Relaxed structures from a DFT study of gaseous LaI2(OH); name: hydroxodiiodolanthanum

They can include metastable forms and fragments. An ion may have rearranged or come apart. Learned potentials proposed many of the starting structures.

The neutral form of LaI2(OH) (1 H, 2 I, 1 La and 1 O atoms, singlet), relaxed in ωB97X-D3(BJ):
5
pbc="F F F"
La -0.393 -0.261 0.225
I 0.54 -2.099 2.32
I -2.861 1.305 0.545
O 1.028 0.37 -1.237
H 1.687 0.685 -1.853

The cation of LaI2(OH) (1 H, 2 I, 1 La and 1 O atoms, charge +1, doublet), relaxed in ωB97X-D3(BJ):
5
pbc="F F F"
La 0.399 0.728 0.774
I -0.693 -1.87 1.728
I -2.552 0.402 0.563
O 1.274 0.478 -1.089
H 1.572 0.262 -1.976

The anion of LaI2(OH) (1 H, 2 I, 1 La and 1 O atoms, charge -1, doublet), relaxed in ωB97X-D3(BJ):
5
pbc="F F F"
La -0.523 -0.477 0.061
I 0.624 -2.022 2.389
I -2.825 1.414 0.563
O 1.016 0.353 -1.239
H 1.708 0.732 -1.773

The neutral form of LaI(OH) (1 H, 1 I, 1 La and 1 O atoms, doublet), relaxed in ωB97X-D3(BJ):
4
pbc="F F F"
La 0.349 0.504 -1.049
I 2.507 -1.37 -0.618
O -1.163 0.522 0.446
H -1.694 0.343 1.221

The cation of LaI(OH) (1 H, 1 I, 1 La and 1 O atoms, charge +1, singlet), relaxed in ωB97X-D3(BJ):
4
pbc="F F F"
La 0.232 0.631 -1.067
I 2.392 -1.141 -0.762
O -1.075 0.384 0.517
H -1.549 0.125 1.312

The anion of LaI(OH) (1 H, 1 I, 1 La and 1 O atoms, charge -1, singlet), relaxed in ωB97X-D3(BJ):
4
pbc="F F F"
La 0.371 0.532 -0.999
I 2.599 -1.408 -0.737
O -1.191 0.514 0.501
H -1.778 0.362 1.236
